Relaxed structures from a DFT study of these cases:
- interstitial Hf in CoSi2 (Fm-3m)
- off-center Hf on Co's site in CoSi2 (Fm-3m)
- Hf on Si's site in CoSi2 (Fm-3m)

They can include metastable forms and reference structures, such as a clean host or a free molecule. Learned potentials proposed many of the starting structures, and made any amorphous part.

A periodic cell (Co64HfSi128), relaxed in r2SCAN:
193
Lattice="0 10.632 10.632 10.632 0 10.632 10.632 10.632 0" pbc="T T T"
Co 2.658 2.658 0.021
Co 7.974 7.974 -0.002
Si 1.194 1.194 1.194
Si 4.122 4.122 1.194
Si 6.659 6.659 1.331
Si 9.288 9.288 1.331
Co 2.658 0.021 2.658
Co 0.021 2.658 2.658
Hf 2.658 2.658 2.658
Co 5.295 2.658 2.658
Co 2.658 5.295 2.658
Co 7.975 5.316 2.658
Co 5.316 7.975 2.658
Co 10.632 7.973 2.658
Co 7.973 10.632 2.658
Si 6.67 3.991 3.991
Si 9.303 6.645 3.988
Si 3.991 6.67 3.991
Si 6.659 6.659 3.985
Si 6.645 9.303 3.988
Si 9.288 9.288 3.985
Si 11.957 9.278 3.991
Si 9.278 11.957 3.991
Si 4.122 1.194 4.122
Si 1.194 4.122 4.122
Si 4.122 4.122 4.122
Si 11.826 11.826 4.122
Co 2.658 2.658 5.295
Co 7.975 2.658 5.316
Co 10.631 5.316 5.316
Co 2.658 7.975 5.316
Co 7.974 7.974 5.318
Co 13.29 7.973 5.316
Co 5.316 10.631 5.316
Co 7.973 13.29 5.316
Co 5.362 5.362 5.362
Co 10.586 10.586 5.362
Si 9.303 3.988 6.645
Si 9.305 6.643 6.643
Si 11.96 6.645 6.645
Si 3.988 9.303 6.645
Si 6.643 9.305 6.643
Si 6.645 11.96 6.645
Si 6.659 1.331 6.659
Si 3.991 3.991 6.67
Si 6.659 3.985 6.659
Si 1.331 6.659 6.659
Si 3.985 6.659 6.659
Si 6.667 6.667 6.667
Si 9.281 9.281 6.667
Si 11.963 9.288 6.659
Si 14.617 9.288 6.659
Si 9.288 11.963 6.659
Si 11.957 11.957 6.67
Si 14.623 11.957 6.67
Si 9.288 14.617 6.659
Si 11.957 14.623 6.67
Co 7.974 -0.002 7.974
Co 5.316 2.658 7.975
Co 10.632 2.658 7.973
Co 2.658 5.316 7.975
Co 7.974 5.318 7.974
Co 13.29 5.316 7.973
Co -0.002 7.974 7.974
Co 5.318 7.974 7.974
Co 10.63 7.974 7.974
Co 15.95 7.974 7.974
Co 2.658 10.632 7.973
Co 7.974 10.63 7.974
Co 13.29 10.632 7.975
Co 5.316 13.29 7.973
Co 10.632 13.29 7.975
Co 7.974 15.95 7.974
Si 9.288 1.331 9.288
Si 6.645 3.988 9.303
Si 9.288 3.985 9.288
Si 11.957 3.991 9.278
Si 3.988 6.645 9.303
Si 6.643 6.643 9.305
Si 9.281 6.667 9.281
Si 11.963 6.659 9.288
Si 14.617 6.659 9.288
Si 1.331 9.288 9.288
Si 3.985 9.288 9.288
Si 6.667 9.281 9.281
Si 9.305 9.305 9.305
Si 11.96 9.303 9.303
Si 14.62 9.303 9.303
Si 17.275 9.305 9.305
Si 3.991 11.957 9.278
Si 6.659 11.963 9.288
Si 9.303 11.96 9.303
Si 11.962 11.962 9.31
Si 14.618 11.962 9.31
Si 17.277 11.96 9.303
Si 6.659 14.617 9.288
Si 9.303 14.62 9.303
Si 11.962 14.618 9.31
Si 14.618 14.618 9.31
Si 9.305 17.275 9.305
Si 11.96 17.277 9.303
Co 7.973 2.658 10.632
Co 5.316 5.316 10.631
Co 10.586 5.362 10.586
Co 2.658 7.973 10.632
Co 7.974 7.974 10.63
Co 13.29 7.975 10.632
Co 5.362 10.586 10.586
Co 10.631 10.631 10.631
Co 15.948 10.631 10.631
Co 7.975 13.29 10.632
Co 13.29 13.29 10.635
Co 10.631 15.948 10.631
Si 11.826 4.122 11.826
Si 4.122 11.826 11.826
Si 9.278 3.991 11.957
Si 6.645 6.645 11.96
Si 9.288 6.659 11.963
Si 11.957 6.67 11.957
Si 14.623 6.67 11.957
Si 3.991 9.278 11.957
Si 6.659 9.288 11.963
Si 9.303 9.303 11.96
Si 11.962 9.31 11.962
Si 14.618 9.31 11.962
Si 17.277 9.303 11.96
Si 6.67 11.957 11.957
Si 9.31 11.962 11.962
Si 11.961 11.961 11.961
Si 14.619 11.961 11.961
Si 17.27 11.962 11.962
Si 19.91 11.957 11.957
Si 6.67 14.623 11.957
Si 9.31 14.618 11.962
Si 11.961 14.619 11.961
Si 14.619 14.619 11.961
Si 17.27 14.618 11.962
Si 9.303 17.277 11.96
Si 11.962 17.27 11.962
Si 14.618 17.27 11.962
Si 11.957 19.91 11.957
Co 7.973 5.316 13.29
Co 5.316 7.973 13.29
Co 10.632 7.975 13.29
Co 7.975 10.632 13.29
Co 13.29 10.635 13.29
Co 10.635 13.29 13.29
Co 15.945 13.29 13.29
Co 13.29 15.945 13.29
Si 9.288 6.659 14.617
Si 11.957 6.67 14.623
Si 6.659 9.288 14.617
Si 9.303 9.303 14.62
Si 11.962 9.31 14.618
Si 14.618 9.31 14.618
Si 6.67 11.957 14.623
Si 9.31 11.962 14.618
Si 11.961 11.961 14.619
Si 14.619 11.961 14.619
Si 17.27 11.962 14.618
Si 9.31 14.618 14.618
Si 11.961 14.619 14.619
Si 14.619 14.619 14.619
Si 17.27 14.618 14.618
Si 19.91 14.623 14.623
Si 11.962 17.27 14.618
Si 14.618 17.27 14.618
Si 17.277 17.277 14.62
Si 14.623 19.91 14.623
Co 7.974 7.974 15.95
Co 10.631 10.631 15.948
Co 13.29 13.29 15.945
Co 15.948 15.948 15.948
Co 21.218 15.994 15.994
Co 15.994 21.218 15.994
Si 9.305 9.305 17.275
Si 11.96 9.303 17.277
Si 9.303 11.96 17.277
Si 11.962 11.962 17.27
Si 14.618 11.962 17.27
Si 11.962 14.618 17.27
Si 14.618 14.618 17.27
Si 17.277 14.62 17.277
Si 14.62 17.277 17.277
Si 17.275 17.275 17.275
Si 19.913 17.299 17.299
Si 17.299 19.913 17.299
Si 11.957 11.957 19.91
Si 14.623 14.623 19.91
Si 17.299 17.299 19.913
Si 19.913 19.913 19.913
Co 15.994 15.994 21.218
Co 21.218 21.218 21.218

A periodic cell (Co63HfSi128), relaxed in r2SCAN:
192
Lattice="0 10.632 10.632 10.632 0 10.632 10.632 10.632 0" pbc="T T T"
Si 3.999 3.975 1.311
Si 6.664 6.681 1.306
Si 9.296 9.459 1.335
Si 1.702 1.459 1.702
Co 2.649 5.285 2.649
Co 7.995 5.36 2.637
Co 10.632 8.077 2.625
Co 10.632 13.207 2.639
Co 5.295 7.945 2.653
Co 7.839 10.601 2.793
Si 4.044 1.384 4.044
Si 1.311 3.975 3.999
Si 3.992 3.985 3.992
Si 6.661 4.021 3.971
Si 3.977 6.621 3.977
Si 6.646 6.634 3.986
Si 9.326 6.681 3.968
Si 6.591 9.221 4.041
Si 9.28 9.308 4.022
Si 11.984 9.308 4.022
Si 9.28 11.94 4.108
Si 11.984 11.94 4.108
Co 5.316 5.317 5.316
Co 2.653 7.945 5.295
Co 7.979 7.945 5.337
Co 5.316 10.624 5.316
Co 7.975 13.313 5.347
Co 13.288 13.313 5.347
Co 10.632 15.955 5.328
Co 10.632 10.617 5.355
Si 6.588 1.384 6.588
Si 6.64 3.985 6.64
Si 9.321 3.975 6.633
Si 3.986 6.634 6.646
Si 4.041 9.221 6.591
Si 3.971 4.021 6.661
Si 6.655 6.621 6.655
Si 9.308 6.627 6.658
Si 11.956 6.627 6.658
Si 1.306 6.681 6.664
Si 6.656 9.296 6.656
Si 9.302 9.282 6.665
Si 11.962 9.282 6.665
Si 14.607 9.296 6.656
Si 6.656 11.959 6.656
Si 9.304 11.972 6.683
Si 11.96 11.972 6.683
Si 14.608 11.959 6.656
Si 9.304 14.641 6.668
Si 11.96 14.641 6.668
Co 2.793 10.601 7.839
Co 7.983 5.285 7.983
Co 2.637 5.36 7.995
Co 5.337 7.945 7.979
Co 10.632 7.956 7.986
Co 7.981 10.627 7.981
Co 13.283 10.627 7.981
Co 5.347 13.313 7.975
Co 10.632 13.308 7.99
Co 15.917 13.313 7.975
Si 8.93 1.459 8.93
Si 6.633 3.975 9.321
Si 9.306 3.989 9.306
Si 11.958 3.989 9.306
Si 6.658 6.627 9.308
Si 9.304 6.634 9.304
Si 11.96 6.634 9.304
Si 14.606 6.627 9.308
Si 3.968 6.681 9.326
Si 4.022 9.308 9.28
Si 6.665 9.282 9.302
Si 9.308 9.297 9.308
Si 11.956 9.297 9.308
Si 14.599 9.282 9.302
Si 17.242 9.308 9.28
Si 1.335 9.459 9.296
Si 4.108 11.94 9.28
Si 17.156 11.94 9.28
Si 6.683 11.972 9.304
Si 9.309 11.966 9.309
Si 11.955 11.966 9.309
Si 14.581 11.972 9.304
Si 6.668 14.641 9.304
Si 14.596 14.641 9.304
Si 9.314 14.651 9.314
Si 11.95 14.651 9.314
Si 9.31 17.338 9.31
Si 11.954 17.338 9.31
Hf 10.632 0.956 10.632
Co 10.632 5.298 10.632
Co 7.986 7.956 10.632
Co 13.278 7.956 10.632
Co 2.625 8.077 10.632
Co 18.639 8.077 10.632
Co 5.355 10.617 10.632
Co 10.632 10.631 10.632
Co 15.909 10.617 10.632
Co 2.639 13.207 10.632
Co 18.624 13.207 10.632
Co 7.99 13.308 10.632
Co 13.274 13.308 10.632
Co 5.328 15.955 10.632
Co 10.632 16 10.632
Co 15.936 15.955 10.632
Si 17.265 14.606 11.943
Si 14.6 17.313 11.938
Si 9.306 3.989 11.958
Si 11.958 3.989 11.958
Si 6.658 6.627 11.956
Si 9.304 6.634 11.96
Si 11.96 6.634 11.96
Si 14.606 6.627 11.956
Si 4.022 9.308 11.984
Si 6.665 9.282 11.962
Si 9.308 9.297 11.956
Si 11.956 9.297 11.956
Si 14.599 9.282 11.962
Si 17.242 9.308 11.984
Si 4.108 11.94 11.984
Si 17.156 11.94 11.984
Si 6.683 11.972 11.96
Si 9.309 11.966 11.955
Si 11.955 11.966 11.955
Si 14.581 11.972 11.96
Si 6.668 14.641 11.96
Si 14.596 14.641 11.96
Si 9.314 14.651 11.95
Si 11.95 14.651 11.95
Si 9.31 17.338 11.954
Si 11.954 17.338 11.954
Si 11.967 20.091 11.967
Si 19.562 12.091 12.334
Co 10.632 7.956 13.278
Co 7.981 10.627 13.283
Co 13.283 10.627 13.283
Co 5.347 13.313 13.288
Co 10.632 13.308 13.274
Co 15.917 13.313 13.288
Co 18.614 15.917 13.281
Co 13.269 15.992 13.269
Co 15.968 18.577 13.285
Co 13.425 21.233 13.425
Si 9.308 6.627 14.606
Si 11.956 6.627 14.606
Si 6.656 9.296 14.607
Si 9.302 9.282 14.599
Si 11.962 9.282 14.599
Si 14.607 9.296 14.607
Si 6.656 11.959 14.608
Si 9.304 11.972 14.581
Si 11.96 11.972 14.581
Si 14.608 11.959 14.608
Si 9.304 14.641 14.596
Si 11.96 14.641 14.596
Si 17.272 14.617 14.624
Si 19.953 14.606 14.63
Si 14.603 14.653 14.603
Si 11.938 17.313 14.6
Si 14.618 17.266 14.618
Si 17.287 17.253 14.609
Si 17.22 12.016 14.676
Si 14.673 19.853 14.673
Co 10.632 10.617 15.909
Co 7.975 13.313 15.917
Co 13.288 13.313 15.917
Co 15.948 15.949 15.948
Co 10.632 15.955 15.936
Co 18.611 18.577 15.927
Co 15.948 21.256 15.948
Co 13.285 18.577 15.968
Si 9.28 9.308 17.242
Si 11.984 9.308 17.242
Si 9.28 11.94 17.156
Si 11.984 11.94 17.156
Si 14.676 12.016 17.22
Si 17.223 19.853 17.223
Si 11.943 14.606 17.265
Si 14.624 14.617 17.272
Si 17.293 14.653 17.293
Si 14.609 17.253 17.287
Si 17.278 17.266 17.278
Si 19.958 17.313 17.296
Co 18.47 21.233 18.47
Co 10.632 8.077 18.639
Co 10.632 13.207 18.624
Co 13.281 15.917 18.614
Co 18.627 15.992 18.627
Co 15.927 18.577 18.611
Si 12.334 12.091 19.562
Si 19.928 20.091 19.928
Si 14.63 14.606 19.953
Si 17.296 17.313 19.958

A periodic cell (Co64HfSi127), relaxed in r2SCAN:
192
Lattice="0 10.632 10.632 10.632 0 10.632 10.632 10.632 0" pbc="T T T"
Co 5.325 5.325 0.001
Co 7.965 7.965 0.001
Hf 1.329 1.329 1.329
Si 3.998 3.998 1.339
Si 6.645 6.645 1.337
Si 9.292 9.292 1.339
Co 5.336 2.671 2.671
Co 2.671 5.336 2.671
Co 10.619 7.954 2.671
Co 7.954 10.619 2.671
Si 3.998 1.339 3.998
Si 1.339 3.998 3.998
Si 3.99 3.99 3.99
Si 6.652 3.995 3.995
Si 6.645 6.645 3.984
Si 9.295 6.638 3.995
Si 3.995 6.652 3.995
Si 6.638 9.295 3.995
Si 9.3 9.3 3.99
Si 11.951 9.292 3.998
Si 9.292 11.951 3.998
Si 11.961 11.961 4.069
Co 5.325 0.001 5.325
Co 2.671 2.671 5.336
Co 0.001 5.325 5.325
Co 5.32 5.32 5.32
Co 7.97 7.97 5.32
Co 13.289 7.965 5.325
Co 10.619 10.619 5.336
Co 7.965 13.289 5.325
Si 6.645 1.337 6.645
Si 6.645 3.984 6.645
Si 9.295 3.995 6.638
Si 1.337 6.645 6.645
Si 3.984 6.645 6.645
Si 6.645 6.645 6.645
Si 9.306 6.645 6.645
Si 11.953 6.645 6.645
Si 3.995 9.295 6.638
Si 6.645 9.306 6.645
Si 6.645 11.953 6.645
Si 3.995 3.995 6.652
Si 9.295 9.295 6.652
Si 11.961 9.298 6.653
Si 14.619 9.303 6.651
Si 9.298 11.961 6.653
Si 11.961 11.961 6.655
Si 14.624 11.961 6.653
Si 9.303 14.619 6.651
Si 11.961 14.624 6.653
Co 7.965 0.001 7.965
Co 10.619 2.671 7.954
Co 7.97 5.32 7.97
Co 13.289 5.325 7.965
Co 0.001 7.965 7.965
Co 5.32 7.97 7.97
Co 10.631 7.976 7.976
Co 15.947 7.975 7.975
Co 2.671 10.619 7.954
Co 7.976 10.631 7.976
Co 13.29 10.632 7.973
Co 5.325 13.289 7.965
Co 10.632 13.29 7.973
Co 15.946 13.291 7.976
Co 7.975 15.947 7.975
Co 13.291 15.946 7.976
Si 9.292 1.339 9.292
Si 6.638 3.995 9.295
Si 9.3 3.99 9.3
Si 11.951 3.998 9.292
Si 3.995 6.638 9.295
Si 6.645 6.645 9.306
Si 9.295 6.652 9.295
Si 11.961 6.653 9.298
Si 14.619 6.651 9.303
Si 1.339 9.292 9.292
Si 3.99 9.3 9.3
Si 6.652 9.295 9.295
Si 9.304 9.304 9.304
Si 11.961 9.304 9.304
Si 14.616 9.306 9.306
Si 17.27 9.303 9.303
Si 3.998 11.951 9.292
Si 6.653 11.961 9.298
Si 9.304 11.961 9.304
Si 11.961 11.961 9.305
Si 14.618 11.961 9.304
Si 17.269 11.961 9.298
Si 6.651 14.619 9.303
Si 9.306 14.616 9.306
Si 11.961 14.618 9.304
Si 14.618 14.618 9.304
Si 9.303 17.27 9.303
Si 11.961 17.269 9.298
Co 7.954 2.671 10.619
Co 10.619 5.336 10.619
Co 2.671 7.954 10.619
Co 7.976 7.976 10.631
Co 13.29 7.973 10.632
Co 5.336 10.619 10.619
Co 10.633 10.633 10.633
Co 15.948 10.632 10.632
Co 7.973 13.29 10.632
Co 13.289 13.289 10.633
Co 10.632 15.948 10.632
Co 15.946 15.946 10.631
Si 9.292 3.998 11.951
Si 11.961 4.069 11.961
Si 6.645 6.645 11.953
Si 9.298 6.653 11.961
Si 11.961 6.655 11.961
Si 14.624 6.653 11.961
Si 3.998 9.292 11.951
Si 6.653 9.298 11.961
Si 9.304 9.304 11.961
Si 11.961 9.305 11.961
Si 14.618 9.304 11.961
Si 17.269 9.298 11.961
Si 4.069 11.961 11.961
Si 6.655 11.961 11.961
Si 9.305 11.961 11.961
Si 11.961 11.961 11.961
Si 14.617 11.961 11.961
Si 17.267 11.961 11.961
Si 19.853 11.961 11.961
Si 6.653 14.624 11.961
Si 9.304 14.618 11.961
Si 11.961 14.617 11.961
Si 14.618 14.618 11.961
Si 17.269 14.624 11.961
Si 9.298 17.269 11.961
Si 11.961 17.267 11.961
Si 14.624 17.269 11.961
Si 11.961 19.853 11.961
Co 7.965 5.325 13.289
Co 5.325 7.965 13.289
Co 10.632 7.973 13.29
Co 15.946 7.976 13.291
Co 7.973 10.632 13.29
Co 13.289 10.633 13.289
Co 10.633 13.289 13.289
Co 15.948 13.29 13.29
Co 7.976 15.946 13.291
Co 13.29 15.948 13.29
Co 21.2 13.354 13.354
Co 13.354 21.2 13.354
Si 9.303 6.651 14.619
Si 11.961 6.653 14.624
Si 6.651 9.303 14.619
Si 9.306 9.306 14.616
Si 11.961 9.304 14.618
Si 14.618 9.304 14.618
Si 6.653 11.961 14.624
Si 9.304 11.961 14.618
Si 11.961 11.961 14.617
Si 14.618 11.961 14.618
Si 17.269 11.961 14.624
Si 9.304 14.618 14.618
Si 11.961 14.618 14.618
Si 14.616 14.616 14.616
Si 17.27 14.619 14.619
Si 11.961 17.269 14.624
Si 14.619 17.27 14.619
Si 17.277 17.277 14.626
Si 19.886 14.668 14.668
Si 14.668 19.886 14.668
Co 7.975 7.975 15.947
Co 13.291 7.976 15.946
Co 10.632 10.632 15.948
Co 15.946 10.631 15.946
Co 7.976 13.291 15.946
Co 13.29 13.29 15.948
Co 10.631 15.946 15.946
Co 15.947 15.947 15.947
Si 9.303 9.303 17.27
Si 11.961 9.298 17.269
Si 9.298 11.961 17.269
Si 11.961 11.961 17.267
Si 14.624 11.961 17.269
Si 11.961 14.624 17.269
Si 14.619 14.619 17.27
Si 17.277 14.626 17.277
Si 14.626 17.277 17.277
Si 17.277 17.277 17.277
Si 19.928 17.277 17.277
Si 17.277 19.928 17.277
Si 11.961 11.961 19.853
Si 14.668 14.668 19.886
Si 17.277 17.277 19.928
Si 19.886 19.886 19.886
Co 13.354 13.354 21.2
Co 21.2 21.2 21.2
